Relaxed crystal structures

YMnC2 (Pnma), relaxed in r2SCAN:
{"group": "Pnma", "cell": {"a": 5.244, "b": 3.497, "c": 10.448}, "sites": [["Y", "4c", 0.1059, 0.25, 0.1367], ["Mn", "4c", 0.4046, 0.25, 0.8886], ["C", "4c", 0.1335, 0.25, 0.7514], ["C", "4c", 0.6904, 0.25, 0.0258]]}

MgCr2C (P63/mmc), relaxed in r2SCAN:
{"group": "P6_3/mmc", "cell": {"a": 2.998, "c": 13.743}, "sites": [["Cr", "4f", "1/3", "2/3", 0.0736], ["Mg", "2d", "1/3", "2/3", 0.75], ["C", "2a", 0, 0, 0]]}

MgCr2C (P63/mmc), relaxed in PBEsol:
{"group": "P6_3/mmc", "cell": {"a": 2.863, "c": 13.388}, "sites": [["Cr", "4f", "1/3", "2/3", 0.0761], ["Mg", "2d", "1/3", "2/3", 0.75], ["C", "2a", 0, 0, 0]]}

LiCr4AlC2 (Pmma), relaxed in r2SCAN:
{"group": "Pmma", "cell": {"a": 13.132, "b": 2.853, "c": 4.954}, "sites": [["Al", "2e", 0.25, 0, 0.6905], ["Li", "2f", 0.25, 0.5, 0.1722], ["Cr", "4i", 0.0836, 0, 0.33], ["Cr", "4j", 0.0849, 0.5, 0.8295], ["C", "2a", 0, 0, 0], ["C", "2d", 0, 0.5, 0.5]]}

MgVCr2C2 (P63/mmc), relaxed in r2SCAN:
{"group": "P6_3/mmc", "cell": {"a": 2.935, "c": 18.466}, "sites": [["V", "2a", 0, 0, 0], ["Mg", "2b", 0, 0, 0.25], ["Cr", "4f", "1/3", "2/3", 0.1209], ["C", "4f", "1/3", "2/3", 0.567]]}

LiCr4GaC2 (Pmma), relaxed in r2SCAN:
{"group": "Pmma", "cell": {"a": 13.007, "b": 2.868, "c": 4.955}, "sites": [["Ga", "2e", 0.25, 0, 0.6905], ["Li", "2f", 0.25, 0.5, 0.1712], ["Cr", "4i", 0.085, 0, 0.3319], ["Cr", "4j", 0.0847, 0.5, 0.827], ["C", "2a", 0, 0, 0], ["C", "2d", 0, 0.5, 0.5]]}

LiMgCr6GaC3 (Ama2), relaxed in r2SCAN:
{"group": "Ama2", "cell": {"a": 13.402, "b": 5.014, "c": 8.715}, "sites": [["Ga", "4b", 0.25, 0.6534, 0], ["Li", "4b", 0.25, 0.6639, 0.3343], ["Mg", "4b", 0.25, 0.6607, 0.6657], ["Cr", "8c", 0.0824, 0.3388, -0.0013], ["Cr", "8c", 0.0792, 0.3277, 0.3361], ["Cr", "8c", 0.0786, 0.3277, 0.6621], ["C", "4a", 0, 0, -0.0007], ["C", "4a", 0, 0, 0.327], ["C", "4a", 0, 0, 0.671]]}

Mg2MoCr3C2 (P63/mmc), relaxed in r2SCAN:
{"group": "P6_3/mmc", "cell": {"a": 5.944, "c": 13.977}, "sites": [["Cr", "12k", 0.1646, 0.3292, 0.0781], ["Mo", "4f", "1/3", "2/3", 0.5794], ["Mg", "2c", "1/3", "2/3", 0.25], ["Mg", "6h", 0.8327, 0.6654, 0.25], ["C", "2a", 0, 0, 0], ["C", "6g", 0.5, 0, 0]]}

MgCr2C (P-3m1), relaxed in r2SCAN:
{"group": "P-3m1", "cell": {"a": 3.03, "c": 6.785}, "sites": [["Cr", "2d", "1/3", "2/3", 0.1475], ["Mg", "1b", 0, 0, 0.5], ["C", "1a", 0, 0, 0]]}

LiMgCr6GaC3 (P312), relaxed in r2SCAN:
{"group": "P312", "cell": {"a": 5.174, "c": 6.595}, "sites": [["Ga", "1b", 0, 0, 0.5], ["Li", "1d", "1/3", "2/3", 0.5], ["Mg", "1f", "2/3", "1/3", 0.5], ["Cr", "6l", 0.3298, 0.0002, 0.1549], ["C", "1a", 0, 0, 0], ["C", "1c", "1/3", "2/3", 0], ["C", "1e", "2/3", "1/3", 0]]}

LiMgCr6GaC3 (P3m1), relaxed in r2SCAN:
{"group": "P3m1", "cell": {"a": 2.944, "c": 20.077}, "sites": [["Cr", "1b", "1/3", "2/3", 0], ["C", "1a", 0, 0, 0.051], ["Cr", "1c", "2/3", "1/3", 0.1042], ["Cr", "1b", "1/3", "2/3", 0.2148], ["C", "1a", 0, 0, 0.2677], ["Cr", "1c", "2/3", "1/3", 0.3208], ["Cr", "1b", "1/3", "2/3", 0.4315], ["C", "1a", 0, 0, 0.4847], ["Cr", "1c", "2/3", "1/3", 0.5363], ["Ga", "1b", "1/3", "2/3", 0.643], ["Li", "1a", 0, 0, 0.7502], ["Mg", "1c", "2/3", "1/3", 0.882]]}

LiMgCr6GaC3 (P2/m), relaxed in r2SCAN:
{"group": "P2/m", "cell": {"a": 5.032, "b": 2.923, "c": 19.983, "beta": 90.8}, "sites": [["C", "1a", 0, 0, 0], ["C", "1e", 0.5, 0.5, 0], ["Cr", "2m", 0.6696, 0, 0.0538], ["Cr", "2n", 0.1691, 0.5, 0.054], ["Cr", "2m", 0.3389, 0, 0.1636], ["Cr", "2n", 0.8453, 0.5, 0.163], ["C", "2m", 0.014, 0, 0.2196], ["C", "2n", 0.5089, 0.5, 0.2174], ["Cr", "2m", 0.6779, 0, 0.2679], ["Cr", "2n", 0.1831, 0.5, 0.2707], ["Ga", "2m", 0.3447, 0, 0.3734], ["Li", "2n", 0.8421, 0.5, 0.3801], ["Mg", "1c", 0, 0, 0.5], ["Mg", "1h", 0.5, 0.5, 0.5]]}
